Relaxed structures from a DFT study of an ordered monolayer of the sulfonic acid C18H38O3S (R-SO3H → RSO3* + ½ H2, R = octadecyl) on bare Cu(100)

They can include metastable forms, forms that only their symmetry keeps from distorting, and reference structures, such as a clean host or a free molecule. Many lattices were held, and may come from another functional. Learned potentials proposed many of the starting structures, and made any amorphous part.

A slab (36 C, 24 Cu, 74 H, 6 O and 2 S atoms), relaxed in rev-vdW-DF2 with the first 12 atoms held:
142
Lattice="5.035 0 0 0 7.5525 0 0 0 48" pbc="T T F"
Cu 1.259 1.259 1
Cu 3.776 1.259 1
Cu 1.259 3.776 1
Cu 3.776 3.776 1
Cu 1.259 6.294 1
Cu 3.776 6.294 1
Cu 0 0 2.78
Cu 2.518 0 2.78
Cu 0 2.518 2.78
Cu 2.518 2.518 2.78
Cu 0 5.035 2.78
Cu 2.518 5.035 2.78
Cu 1.241 1.265 4.621
Cu 3.76 1.254 4.641
Cu 1.293 3.777 4.632
Cu 3.807 3.777 4.621
Cu 1.241 6.289 4.621
Cu 3.761 6.3 4.641
Cu 4.879 0.002 6.44
Cu 0.038 2.51 6.441
Cu 2.594 2.477 6.41
Cu 0.038 5.046 6.441
Cu 2.594 5.078 6.409
Cu 2.427 0.001 6.478
O 0.998 0.004 8.053
O 0.248 3.782 8.213
O 2.369 2.553 8.43
O 2.37 5.009 8.43
S 1.63 3.781 8.815
S 0.526 0.005 9.521
O 4.842 1.239 9.812
O 4.842 6.324 9.815
H 2.603 0.891 10.114
H 2.605 6.675 10.112
C 2.039 0.006 10.442
C 1.503 3.782 10.589
H 0.91 2.881 10.815
H 0.909 4.682 10.815
H 3.457 2.899 10.905
H 3.453 4.669 10.912
C 2.887 3.782 11.244
C 1.778 0.003 11.945
H 1.174 0.886 12.228
H 1.175 6.67 12.224
H 3.692 0.882 12.427
H 3.693 6.675 12.422
C 3.092 0.001 12.724
C 2.764 3.775 12.772
H 2.184 2.89 13.095
H 2.183 4.657 13.102
H 4.704 2.89 13.156
H 4.703 4.658 13.161
C 4.12 3.773 13.482
C 2.892 7.549 14.236
H 2.29 0.878 14.536
H 2.291 6.665 14.53
H 4.807 0.877 14.706
H 4.807 6.665 14.701
C 3.999 3.769 15.007
C 4.21 7.547 15.005
H 3.411 2.886 15.325
H 3.412 4.65 15.329
H 0.898 2.885 15.418
H 0.898 4.65 15.422
C 0.308 3.767 15.736
C 4.037 7.543 16.521
H 3.439 0.872 16.827
H 3.44 6.659 16.823
H 0.923 0.873 16.969
H 0.924 6.661 16.964
C 0.173 3.763 17.26
C 0.329 7.542 17.273
H 4.617 2.881 17.573
H 4.619 4.645 17.577
H 2.104 2.878 17.678
H 2.106 4.643 17.684
C 1.513 3.76 17.995
C 0.17 7.538 18.791
H 4.611 0.867 19.103
H 4.61 6.654 19.098
H 2.095 0.867 19.231
H 2.096 6.654 19.22
C 1.373 3.755 19.518
C 1.503 7.535 19.535
H 0.781 2.873 19.829
H 0.784 4.638 19.835
H 3.303 2.869 19.939
H 3.305 4.634 19.947
C 2.711 3.751 20.256
C 1.351 7.525 21.054
H 0.758 0.854 21.371
H 0.755 6.641 21.359
H 3.278 0.85 21.492
H 3.276 6.637 21.478
C 2.568 3.742 21.779
C 2.685 7.518 21.795
H 1.974 2.859 22.086
H 1.978 4.624 22.096
H 4.496 2.853 22.201
H 4.5 4.618 22.215
C 3.904 3.734 22.52
C 2.534 7.506 23.315
H 1.942 0.834 23.634
H 1.939 6.622 23.619
H 4.464 0.827 23.749
H 4.458 6.614 23.739
C 3.755 3.722 24.041
C 3.869 7.497 24.055
H 3.161 2.838 24.344
H 3.164 4.603 24.359
H 0.645 2.83 24.475
H 0.651 4.595 24.485
C 0.053 3.713 24.788
C 3.72 7.489 25.576
H 3.129 0.819 25.892
H 3.124 6.606 25.882
H 0.614 0.813 26.004
H 0.611 6.601 25.991
C 4.93 3.705 26.309
C 0.022 7.481 26.312
H 4.333 2.822 26.609
H 4.336 4.586 26.619
H 1.819 2.817 26.757
H 1.82 4.582 26.77
C 1.222 3.698 27.067
C 4.924 7.47 27.835
H 4.335 6.586 28.148
H 1.82 0.795 28.233
H 4.336 0.799 28.161
H 1.819 6.585 28.224
C 1.051 3.686 28.587
C 1.237 7.465 28.555
H 0.451 2.803 28.876
H 0.456 4.566 28.891
H 2.979 2.791 29.08
H 2.98 4.567 29.1
C 2.377 3.676 29.344
C 1.112 7.457 30.077
H 0.565 0.793 30.435
H 2.224 3.663 30.435
H 0.562 6.567 30.425
H 2.1 7.453 30.565

A slab (36 C, 24 Cu, 74 H, 6 O and 2 S atoms), relaxed in rev-vdW-DF2 with the first 12 atoms held:
142
Lattice="2.5175 7.5525 0 -5.035 0 0 0 0 48" pbc="T T F"
Cu -3.776 1.259 1
Cu -1.259 1.259 1
Cu -1.259 3.776 1
Cu 1.259 3.776 1
Cu -1.259 6.294 1
Cu 1.259 6.294 1
Cu -2.518 0 2.78
Cu 0 0 2.78
Cu -2.518 2.518 2.78
Cu 0 2.518 2.78
Cu -2.517 5.035 2.78
Cu 0 5.035 2.78
Cu -3.778 1.26 4.64
Cu -1.262 1.259 4.647
Cu -3.751 3.769 4.628
Cu -1.284 6.287 4.647
Cu 1.25 6.306 4.634
Cu -1.253 3.785 4.654
Cu -2.587 0.018 6.412
Cu 0.057 2.517 6.412
Cu -0.012 5.011 6.422
Cu -0.033 0.034 6.489
Cu -2.476 2.516 6.495
Cu -2.495 5.041 6.461
O 1.333 5.174 8.192
O 0.159 2.601 8.398
O -0.168 7.101 8.396
O -2.276 2.406 8.531
O 2.26 7.398 8.654
S 1.107 6.506 8.849
S -1.063 3.007 9.132
O -1.166 4.446 9.331
C 0.881 6.239 10.608
H -1.254 1.248 10.679
H 0.235 5.351 10.654
H -3.892 1.653 10.791
C -0.912 2.285 10.766
H -2.268 5.271 10.938
H 0.276 7.1 10.94
H 0.93 3.353 11.214
H -2.242 7.001 11.261
C 0.496 2.346 11.357
H -1.636 2.845 11.378
C -2.855 6.09 11.383
C 0.451 1.998 12.852
C 1.931 5.818 12.866
H -0.096 1.046 12.988
H -2.625 1.094 13.044
H 1.301 4.915 12.984
H -1.221 4.803 13.163
H 1.351 6.646 13.321
H -2.655 2.825 13.401
H -0.154 2.762 13.38
C -3.223 1.884 13.538
H -1.164 6.533 13.496
C -1.793 5.631 13.627
C -3.337 1.58 15.034
C -1.974 5.351 15.117
H -3.932 0.658 15.177
H -1.415 0.611 15.262
H -2.592 4.442 15.253
H -0.073 4.358 15.386
H -3.917 2.386 15.525
H -1.388 2.344 15.591
H -2.551 6.175 15.581
C -1.99 1.428 15.741
H -0.031 6.09 15.708
C -0.648 5.182 15.853
C -2.122 1.146 17.239
C -0.804 4.907 17.346
H -2.73 0.233 17.39
H -0.208 0.165 17.484
H -1.415 3.996 17.493
H 1.106 3.925 17.598
H -2.696 1.965 17.716
H -0.173 1.9 17.805
H -1.379 5.73 17.815
H 1.141 5.659 17.917
C -0.782 0.988 17.956
C 0.532 4.748 18.069
C -0.922 0.713 19.454
C 0.387 4.474 19.564
H 0.986 7.353 19.606
H -0.224 3.563 19.715
H -1.527 7.285 19.707
H -2.737 3.491 19.81
H -1.497 1.535 19.925
H -4.01 1.467 20.026
H -0.186 5.297 20.035
H -2.7 5.225 20.131
C -4.619 0.555 20.177
C -3.31 4.314 20.282
C -4.765 0.28 21.673
C -3.456 4.038 21.778
H 2.176 6.922 21.823
H 0.967 3.128 21.927
H -0.339 6.846 21.929
H -1.546 3.055 22.032
H -0.303 1.103 22.144
H -2.816 1.028 22.249
H 1.005 4.861 22.248
C -3.429 0.118 22.398
H -1.51 4.789 22.353
C -2.121 3.878 22.501
C -1.062 7.397 23.894
C -2.275 3.603 23.996
H -1.676 6.488 24.042
H -2.889 2.693 24.142
H 0.845 6.409 24.158
H -0.369 2.615 24.261
H -4.154 0.668 24.362
H -1.634 0.59 24.481
H -2.85 4.427 24.463
H -0.331 4.349 24.583
C 0.269 7.233 24.624
C -0.944 3.439 24.727
C 0.108 6.956 26.12
C -1.108 3.164 26.221
H -0.508 6.048 26.26
H -1.725 2.256 26.362
H -3.024 5.966 26.391
H -4.24 2.173 26.496
H -2.986 0.228 26.584
H -0.467 0.146 26.721
H -1.685 3.988 26.683
H 0.834 3.905 26.823
C 1.434 6.789 26.859
C 0.217 2.997 26.961
C 1.27 6.505 28.353
C 0.049 2.715 28.455
H 0.655 5.596 28.485
H -0.564 1.805 28.586
H -1.842 5.517 28.633
H -3.058 1.739 28.74
H 0.695 7.325 28.82
H -0.53 3.534 28.92
H -1.822 7.25 29.007
H -3.052 3.471 29.121
C -2.432 6.336 29.077
C -3.655 2.552 29.185
H -2.573 6.107 30.145
H -3.799 2.317 30.251

A slab (36 C, 24 Cu, 74 H, 6 O and 2 S atoms), relaxed in rev-vdW-DF2 with the first 12 atoms held:
142
Lattice="-5.035 5.035 0 -2.5175 -5.035 0 0 0 48" pbc="T T F"
Cu -3.776 -1.259 1
Cu -1.259 -1.259 1
Cu -6.294 1.259 1
Cu -3.776 1.259 1
Cu -1.259 1.259 1
Cu -3.776 3.776 1
Cu -2.518 -2.517 2.78
Cu -5.035 0 2.78
Cu -2.518 0 2.78
Cu 0 0 2.78
Cu -5.035 2.518 2.78
Cu -2.518 2.518 2.78
Cu -6.289 -1.256 4.635
Cu -3.773 -1.271 4.635
Cu -1.273 -1.263 4.639
Cu -6.282 1.254 4.619
Cu -3.773 1.267 4.631
Cu -1.271 1.257 4.622
Cu -5.019 -2.486 6.433
Cu -2.519 -2.516 6.448
Cu -5.034 0.003 6.439
Cu -2.505 -0.034 6.448
Cu -5.072 2.543 6.429
Cu -5.022 4.988 6.388
O -2.629 -3.937 7.997
O -3.743 0.203 8.196
O -5.015 2.294 8.474
O -2.571 2.349 8.49
S -3.778 1.568 8.851
S -2.521 -4.409 9.458
O -6.29 -0.049 9.676
O -1.182 -0.15 9.824
H -1.7 -2.282 10.012
H -3.476 -2.37 10.083
C -2.546 -2.883 10.375
C -3.762 1.283 10.616
H -4.636 0.632 10.774
H -2.836 0.704 10.76
H -5.501 -1.807 11.156
H -4.733 3.121 11.226
C -3.81 2.561 11.448
C -2.471 -3.16 11.872
H -6.568 1.339 12.107
H -3.295 -3.835 12.173
H -1.735 -1.185 12.364
H -3.491 -1.345 12.466
C -2.542 -1.87 12.689
C -3.724 2.264 12.95
H -4.543 1.579 13.249
H -2.783 1.727 13.175
H -5.512 -0.8 13.466
H -4.748 4.069 13.57
C -3.799 3.544 13.789
C -2.437 -2.127 14.19
H -1.486 -2.65 14.409
H -3.24 -2.825 14.501
H -1.726 -0.152 14.705
H -3.479 -0.337 14.817
C -2.522 -0.854 15.026
C -3.682 3.31 15.297
H -5.243 -2.236 15.518
H -4.478 2.613 15.625
H -5.497 0.266 15.783
H -7.247 0.073 15.902
C -6.288 -0.435 16.118
C -2.397 -1.105 16.527
H -1.439 -1.617 16.737
H -3.19 -1.81 16.849
H -1.7 0.88 17.025
H -3.449 0.679 17.15
C -2.487 0.173 17.357
C -6.157 -0.656 17.627
H -5.195 -1.159 17.843
H -4.428 3.676 17.964
H -5.466 1.34 18.103
H -2.179 -3.898 18.231
C -6.251 0.635 18.443
C -2.349 -0.063 18.859
H -1.384 -0.565 19.067
H -3.134 -0.77 19.194
H -4.177 -3.105 19.336
H -3.407 1.723 19.467
C -2.442 1.223 19.677
C -6.111 0.419 19.952
H -5.147 -0.081 20.164
H -6.896 -0.285 20.295
H -5.421 2.417 20.419
H -2.134 -2.824 20.553
C -6.204 1.712 20.764
C -2.301 1.002 21.181
H -1.335 0.503 21.392
H -3.083 0.295 21.522
H -4.132 -2.036 21.647
H -3.362 2.79 21.78
C -2.396 2.293 21.992
C -6.06 1.502 22.272
H -5.094 1.005 22.485
H -6.842 0.797 22.619
H -5.372 3.502 22.734
H -2.085 -1.741 22.868
C -1.119 -2.238 23.081
C -2.254 2.077 23.497
H -3.807 -3.458 23.708
H -3.038 1.374 23.841
H -4.077 -0.962 23.958
H -5.826 -1.163 24.088
C -4.862 -1.664 24.303
C -6.011 2.587 24.588
H -5.046 2.089 24.801
H -1.759 -3.152 24.935
H -0.28 -0.452 25.059
H -2.03 -0.652 25.184
C -1.068 -1.154 25.399
C -4.724 -1.873 25.81
H -3.762 -2.378 26.026
H -2.995 2.465 26.157
H -4.016 0.12 26.264
H -5.767 -0.067 26.384
C -4.809 -0.574 26.609
C -0.932 -1.373 26.906
H -5.01 3.148 27.117
H -1.726 -2.069 27.244
H -2.725 -4.429 27.396
H -1.961 0.435 27.509
C -1.008 -0.086 27.726
C -4.683 -0.773 28.119
H -3.728 -1.284 28.346
H -5.48 -1.459 28.466
H -5.703 1.056 28.647
H -3.948 1.207 28.575
C -4.763 0.535 28.907
C -0.887 -0.316 29.233
H -4.982 4.178 29.444
H -1.701 -0.989 29.563
H -2.621 -3.383 29.759
H -1.873 1.525 29.87
C -3.448 -4.055 30.043
C -4.685 0.338 30.419
H -3.743 -0.154 30.709
H -5.513 -0.295 30.779
H -4.741 1.298 30.957
H -0.848 0.789 31.124

A slab (36 C, 28 Cu, 74 H, 6 O and 2 S atoms), relaxed in rev-vdW-DF2 with the first 14 atoms held:
146
Lattice="-7.5525 2.5175 0 -2.5175 -5.035 0 0 0 48" pbc="T T F"
Cu -3.776 -3.776 1
Cu -8.811 -1.259 1
Cu -6.294 -1.259 1
Cu -3.776 -1.259 1
Cu -1.259 -1.259 1
Cu -6.294 1.259 1
Cu -3.776 1.259 1
Cu -7.553 -2.517 2.78
Cu -5.035 -2.518 2.78
Cu -2.518 -2.518 2.78
Cu -7.553 0 2.78
Cu -5.035 0 2.78
Cu -2.518 0 2.78
Cu 0 0 2.78
Cu -3.76 -3.788 4.643
Cu -6.318 -1.244 4.635
Cu -3.77 -1.249 4.615
Cu -3.794 1.235 4.627
Cu -8.809 -1.257 4.668
Cu -1.244 -1.255 4.663
Cu -6.306 1.253 4.687
Cu -5.03 -2.533 6.34
Cu -2.508 -4.996 6.496
Cu -7.477 -2.596 6.454
Cu -2.569 -2.469 6.462
Cu -5.068 -0.052 6.482
Cu -7.58 0.011 6.488
Cu -2.518 0.064 6.451
O -2.621 -0.977 8.232
O -2.285 -4.454 8.492
O -5.028 -0.52 8.481
O -8.054 -0.21 8.474
O -7.468 -2.595 8.557
S -8.465 -1.562 8.929
S -3.79 -0.949 9.188
H -5.618 -3.819 9.818
O -3.939 -2.206 9.902
C -3.407 0.325 10.387
C -8.525 -1.469 10.708
H -1.397 -0.311 10.849
H -1.84 -3.337 10.92
H -7.031 0.067 10.867
H -4.372 0.533 10.882
H -8.757 -2.495 11.045
H -6.379 -1.576 10.981
C -7.222 -0.934 11.295
C -2.343 -0.121 11.389
H -2.656 -1.074 11.854
H -4.278 -3.171 12.008
C -4.645 -4.099 12.478
C -7.278 -0.851 12.822
H -5.62 -3.851 12.944
H -5.83 0.744 12.991
H -2.723 -4.88 13.117
H -5.133 -0.881 13.107
H -8.145 -0.234 13.131
H -7.451 -1.861 13.244
C -5.999 -0.265 13.419
C -3.676 -4.544 13.574
H -2.946 -2.568 14.058
H -1.571 -0.393 14.101
C -3.385 -3.437 14.589
C -6.029 -0.16 14.943
H -4.339 -3.077 15.022
H -4.586 1.444 15.086
H -3.883 -0.174 15.231
H -9.055 -1.734 15.293
H -6.901 0.45 15.253
H -6.191 -1.168 15.376
C -4.754 0.443 15.531
C -2.448 -3.861 15.721
H -1.671 -1.886 16.138
H -2.903 -4.706 16.276
C -2.131 -2.727 16.696
H -3.076 -2.331 17.118
C -4.785 0.571 17.054
H -5.854 -2.862 17.184
H -2.639 0.553 17.341
H -7.812 -1.028 17.42
H -5.654 1.19 17.353
H -4.953 -0.43 17.502
C -6.025 -3.86 17.637
C -8.754 -0.622 17.839
H -7.959 1.352 18.233
H -9.22 -1.453 18.406
C -8.428 0.523 18.8
C -6.057 -3.723 19.158
H -1.818 -1.585 19.215
H -4.592 -2.135 19.289
H -3.912 -3.762 19.451
H -6.92 -3.093 19.453
H -6.564 -0.301 19.534
H -3.72 0.316 19.611
C -4.774 -3.13 19.743
C -7.505 0.113 19.948
H -6.702 2.084 20.336
H -7.977 -0.713 20.518
C -7.177 1.26 20.905
C -4.808 -2.991 21.264
H -0.566 -0.842 21.315
H -3.339 -1.407 21.396
H -2.665 -3.036 21.562
H -5.67 -2.358 21.555
H -5.316 0.439 21.649
H -4.993 -3.986 21.717
C -3.526 -2.401 21.851
C -6.26 0.851 22.058
H -7.982 -2.21 22.449
H -6.734 0.024 22.624
C -8.456 -3.037 23.016
H -9.401 -2.625 23.425
C -3.562 -2.258 23.372
H -2.095 -0.672 23.502
H -1.418 -2.299 23.674
H -4.425 -1.625 23.66
H -3.747 -3.252 23.828
H -4.077 1.178 23.762
C -2.281 -1.665 23.959
C -5.022 1.59 24.17
H -6.748 -1.469 24.556
H -5.496 0.765 24.738
C -7.221 -2.294 25.126
H -8.166 -1.883 25.53
C -2.322 -1.517 25.48
H -0.848 0.062 25.614
H -3.184 -0.881 25.763
H -7.733 0.95 25.793
H -5.357 -3.101 25.879
H -2.514 -2.51 25.936
C -1.042 -0.929 26.073
C -6.305 -2.694 26.283
H -5.515 -0.72 26.664
H -6.773 -3.521 26.854
C -5.993 -1.538 27.236
H -6.942 -1.124 27.627
C -1.086 -0.778 27.594
H -9.657 -1.716 27.745
H -1.943 -0.136 27.87
H -6.485 1.676 27.944
H -4.126 -2.34 28.033
H -1.284 -1.765 28.053
C -7.349 2.323 28.173
C -5.09 -1.948 28.399
H -5.563 -2.739 29.006
H -4.874 -1.098 29.066
H -7.405 2.435 29.267

A slab (36 C, 28 Cu, 74 H, 6 O and 2 S atoms), relaxed in rev-vdW-DF2 with the first 14 atoms held:
146
Lattice="-7.5525 2.5175 0 -2.5175 -5.035 0 0 0 48" pbc="T T F"
Cu -3.776 -3.776 1
Cu -8.811 -1.259 1
Cu -6.294 -1.259 1
Cu -3.776 -1.259 1
Cu -1.259 -1.259 1
Cu -6.294 1.259 1
Cu -3.776 1.259 1
Cu -7.553 -2.517 2.78
Cu -5.035 -2.518 2.78
Cu -2.518 -2.518 2.78
Cu -7.553 0 2.78
Cu -5.035 0 2.78
Cu -2.518 0 2.78
Cu 0 0 2.78
Cu -6.284 -3.777 4.626
Cu -6.32 -1.256 4.618
Cu -3.746 -1.267 4.641
Cu -6.304 1.259 4.619
Cu -3.768 -3.783 4.658
Cu -1.261 -1.267 4.683
Cu -8.821 -1.237 4.659
Cu -7.572 -2.553 6.437
Cu -5.101 -2.461 6.373
Cu -4.984 -0.003 6.366
Cu -0.007 -0.008 6.442
Cu -2.523 -2.507 6.516
Cu -7.523 -0.039 6.477
Cu -2.506 0.005 6.508
O -8.803 -2.672 8.217
O -5.273 -2.428 8.395
O -7.261 0.114 8.513
O -2.848 -2.813 8.578
O -1.889 0.295 8.56
S -4.202 -3.312 8.922
S -6.263 1.089 9.025
O -4.913 0.567 9.175
H -7.955 1.695 10.514
H -4.323 -1.034 10.556
C -4.37 -3.188 10.691
H -8.927 -1.394 10.684
C -6.874 1.531 10.652
H -5.446 -3.357 10.864
H -3.81 -4.025 11.133
H -2.798 -1.762 11.065
H -7.587 -2.428 11.188
C -3.894 -1.828 11.19
C -8.683 -2.298 11.272
H -6.734 0.614 11.252
H -4.198 0.557 12.55
C -4.28 -1.602 12.649
C -9.075 -2.13 12.747
H -5.383 -1.658 12.748
H -2.627 -4.661 12.844
H -1.348 -2.491 12.81
H -2.691 -0.199 13.085
C -3.794 -0.257 13.184
H -3.881 -2.416 13.285
H -7.436 -0.826 13.315
H -6.201 2.028 13.323
C -8.542 -0.846 13.389
H -6.543 -2.894 14.583
C -4.188 -0.018 14.639
H -5.293 -0.046 14.726
H -2.507 -3.258 14.931
H -1.286 -1.041 14.884
C -8.955 -0.686 14.855
H -5.08 -3.715 15.137
C -6.186 -3.736 15.209
H -3.819 -0.857 15.261
H -8.573 -1.544 15.443
H -7.367 0.671 15.435
C -8.473 0.622 15.488
H -6.411 -1.351 16.626
C -6.607 -3.507 16.658
H -5.196 1.518 16.721
C -1.364 -1.714 16.941
H -3.735 -4.587 16.955
H -2.471 -1.752 16.994
H -4.972 -2.197 17.203
C -6.08 -2.203 17.251
H -3.748 0.677 17.279
H -8.56 -0.053 17.546
H -7.319 2.142 17.532
C -0.874 -0.407 17.57
H -7.636 -1.987 18.734
C -6.529 -1.979 18.693
H -6.332 0.178 18.673
H -3.686 -3.085 19.023
C -1.334 -0.21 19.015
H -2.442 -0.235 19.054
H -6.201 -2.833 19.318
C -6.01 -0.677 19.3
H -4.902 -0.672 19.267
C -3.354 -3.941 19.642
H -2.246 -3.92 19.612
H -0.995 -1.067 19.63
C -6.477 -0.458 20.737
H -6.274 1.699 20.731
H -7.586 -0.46 20.764
H -4.93 -3.755 21.116
C -3.822 -3.738 21.084
H -3.644 -1.578 21.089
H -4.851 0.84 21.331
H -6.162 -1.316 21.362
C -5.96 0.839 21.355
H -3.491 -4.595 21.703
C -3.32 -2.435 21.71
H -2.211 -2.42 21.685
H -8.747 -1.827 22.804
H -7.544 1.05 22.812
C -6.436 1.051 22.791
C -3.794 -2.23 23.149
H -4.903 -2.238 23.174
H -3.598 -0.071 23.165
C -8.437 -2.692 23.423
H -7.329 -2.692 23.404
H -6.125 0.188 23.412
H -3.475 -3.092 23.767
C -3.285 -0.935 23.783
H -2.176 -0.93 23.765
H -10.028 -2.484 24.873
C -8.92 -2.49 24.859
H -8.698 -0.335 24.892
H -4.874 -0.731 25.239
C -3.765 -0.737 25.221
H -6.065 -3.616 25.267
C -8.398 -1.207 25.506
H -7.29 -1.216 25.494
H -6.1 1.674 25.472
H -3.462 -1.609 25.831
C -3.243 0.543 25.873
H -2.135 0.538 25.855
H -2.442 -3.514 26.945
C -8.888 -1.008 26.941
H -1.092 -1.356 26.994
C -3.722 0.731 27.314
H -4.828 0.758 27.326
H -5.96 -2.139 27.39
H -8.593 -1.882 27.552
C -8.355 0.274 27.581
H -7.254 0.26 27.635
H -3.433 -0.154 27.91
H -4.585 -3.07 28.021
C -5.686 -3.038 27.967
H -1.185 -2.109 28.605
H -6.067 -2.908 28.992

A slab (36 C, 28 Cu, 74 H, 6 O and 2 S atoms), relaxed in rev-vdW-DF2 with the first 14 atoms held:
146
Lattice="-7.5525 2.5175 0 -2.5175 -5.035 0 0 0 48" pbc="T T F"
Cu -3.776 -3.776 1
Cu -8.811 -1.259 1
Cu -6.294 -1.259 1
Cu -3.776 -1.259 1
Cu -1.259 -1.259 1
Cu -6.294 1.259 1
Cu -3.776 1.259 1
Cu -7.553 -2.517 2.78
Cu -5.035 -2.518 2.78
Cu -2.518 -2.518 2.78
Cu -7.553 0 2.78
Cu -5.035 0 2.78
Cu -2.518 0 2.78
Cu 0 0 2.78
Cu -3.778 -3.797 4.636
Cu -8.822 -1.273 4.633
Cu -6.287 -1.267 4.63
Cu -3.779 -1.243 4.635
Cu -1.265 -1.248 4.641
Cu -6.28 1.272 4.639
Cu -3.778 1.259 4.672
Cu -5.02 -2.526 6.412
Cu -2.497 -2.549 6.421
Cu -7.592 0.005 6.369
Cu -7.502 -2.479 6.485
Cu -5.123 0.039 6.465
Cu -2.507 0 6.467
Cu -7.528 2.481 6.48
O -3.883 -2.415 8.2
O -9.902 -2.423 8.474
O -7.439 -2.305 8.501
O -2.652 -0.299 8.526
O -5.116 -0.323 8.565
S -3.871 -1.065 8.863
S -8.699 -2.024 9.257
O -8.754 -0.664 9.78
H -5.95 0.901 10.215
H -5.16 -3.05 10.575
C -3.787 -1.387 10.611
C -6.163 1.893 10.642
H -2.861 -1.978 10.713
H -0.694 -1.094 10.789
H -5.91 -1.503 11.014
H -3.642 -0.399 11.082
C -5.007 -2.123 11.159
H -7.831 -2.815 11.26
C -7.474 1.886 11.42
H -2.76 -4.632 11.642
H -6.699 0.193 12.527
C -4.81 -2.451 12.645
H -1.562 -2.566 12.741
C -7.296 1.106 12.725
H -3.838 1.067 12.71
H -3.942 -3.128 12.755
H -4.542 -1.528 13.196
C -6.035 -3.088 13.301
H -6.881 -2.374 13.266
C -1.052 -1.828 13.389
H -6.696 1.709 13.433
H -1.734 -0.957 13.463
C -5.804 -3.527 14.748
H -7.615 -0.703 14.717
H -2.484 -3.813 14.807
C -8.381 0.097 14.78
H -4.908 0.073 14.773
H -2.461 0.771 14.78
H -5.456 -2.661 15.346
C -2.088 -2.985 15.43
H -2.88 -2.21 15.439
H -7.944 0.873 15.438
C -4.532 0.906 15.399
H -5.343 1.662 15.406
H -8.6 -1.731 16.847
H -5.955 -1.003 16.84
H -3.507 -0.37 16.817
C -4.304 0.4 16.823
C -1.851 -3.486 16.854
H -0.964 0.126 16.902
C -3.098 -4.069 17.515
H -3.903 -3.307 17.517
H -1.463 -2.652 17.472
C -5.563 -0.18 17.47
H -6.358 0.591 17.482
H -3.917 1.227 17.45
C -2.855 -4.555 18.942
H -6.983 -2.102 18.922
H -4.541 -1.468 18.879
C -5.335 -0.695 18.891
H -7.082 2.239 18.941
H -1.965 -0.946 18.991
C -6.591 -1.273 19.544
H -4.941 0.128 19.52
H -2.474 -3.714 19.555
H -7.389 -0.503 19.553
C -1.583 -0.106 19.604
H -2.39 0.654 19.606
H -7.988 -3.199 21.013
H -5.553 -2.541 20.959
C -6.356 -1.777 20.968
C -1.341 -0.592 21.032
H -8.083 1.17 21.031
H -2.963 -2.025 21.079
C -7.603 -2.362 21.629
H -8.408 -1.601 21.636
H -5.968 -0.945 21.59
H -0.964 0.249 21.646
C -2.585 -1.184 21.693
H -3.395 -0.428 21.696
H -6.548 -3.612 23.049
C -7.357 -2.855 23.056
H -1.525 -2.422 23.118
C -2.338 -1.669 23.12
H -6.459 0.743 23.119
H -3.951 -3.113 23.182
H -9.41 -2.691 23.725
H -6.974 -2.015 23.67
H -1.962 -0.826 23.732
C -6.081 1.59 23.725
C -3.578 -2.264 23.788
H -4.392 -1.513 23.785
H -2.511 -3.486 25.221
C -3.324 -2.733 25.219
H -7.444 -0.323 25.243
H -5.017 0.361 25.156
C -5.828 1.116 25.157
H -4.934 -4.179 25.309
H -7.962 -3.071 25.758
H -2.944 -1.883 25.818
C -7.066 0.532 25.837
H -7.879 1.284 25.829
C -4.559 -3.32 25.901
H -5.375 -2.571 25.891
H -3.489 -4.519 27.347
C -4.304 -3.771 27.34
H -6.005 -0.683 27.277
C -6.812 0.075 27.274
H -8.459 -1.354 27.386
H -3.414 -0.186 27.448
H -3.931 -2.913 27.929
H -6.427 0.928 27.864
H -1.307 -2.257 28.007
C -8.058 -0.495 27.95
C -3.028 0.681 28.011
H -6.357 -3.609 28.06
H -7.846 -0.837 28.975
H -2.818 0.346 29.039

A slab (18 C, 16 Cu, 37 H, 3 O and 1 S atoms), relaxed in rev-vdW-DF2 with the first 8 atoms held:
75
Lattice="5.035 0 0 0 5.035 0 0 0 48" pbc="T T F"
Cu 1.259 1.259 1
Cu 3.776 1.259 1
Cu 1.259 3.776 1
Cu 3.776 3.776 1
Cu 0 0 2.78
Cu 2.518 0 2.78
Cu 0 2.518 2.78
Cu 2.518 2.518 2.78
Cu 3.78 1.239 4.636
Cu 1.263 3.776 4.645
Cu 3.78 3.788 4.637
Cu 1.265 1.256 4.655
Cu 0.044 2.517 6.415
Cu 2.519 2.492 6.42
Cu 0.01 0.026 6.463
Cu 2.484 5.03 6.477
O 3.846 2.625 8.178
O 4.983 4.777 8.608
O 2.535 4.641 8.721
S 3.811 3.944 8.914
H 0.52 2.104 10.106
C 3.922 3.431 10.618
H 3.084 2.727 10.737
C 0.226 2.768 10.94
H 1 3.55 11.023
H 3.728 4.324 11.235
H 1.887 0.77 11.81
H 4.414 1.148 12.081
C 0.128 1.948 12.228
C 1.449 1.322 12.666
H 2.17 2.123 12.922
H 4.769 2.577 13.051
H 3.137 4.328 13.564
H 0.618 4.582 13.577
C 1.289 0.38 13.859
C 2.605 4.847 14.386
H 3.267 0.644 14.696
H 0.772 0.915 14.681
H 1.77 3.039 15.232
H 4.286 2.822 15.3
C 2.416 3.879 15.553
C 3.726 3.327 16.111
H 4.369 4.167 16.441
H 1.86 4.39 16.365
H 2.888 1.51 16.939
H 0.367 1.299 17.013
C 3.529 2.35 17.27
C 4.841 1.799 17.828
H 2.968 2.853 18.083
H 0.446 2.639 18.16
H 1.485 4.8 18.721
H 4.006 5.014 18.652
C 4.648 0.818 18.983
C 0.925 0.266 19.536
H 4.088 1.317 19.799
H 1.567 1.106 19.867
H 2.607 3.269 20.443
H 0.094 3.481 20.365
C 0.733 4.323 20.695
C 2.045 3.776 21.254
H 0.171 4.824 21.507
H 2.686 4.62 21.578
H 1.219 1.959 22.091
H 3.735 1.767 22.189
C 1.851 2.806 22.419
C 3.162 2.271 22.993
H 1.282 3.311 23.224
H 3.791 3.12 23.323
H 2.346 0.45 23.825
H 4.881 0.274 23.96
C 2.967 1.302 24.159
C 4.285 0.788 24.733
H 2.387 1.805 24.954
H 4.897 1.618 25.119
H 4.122 0.077 25.558
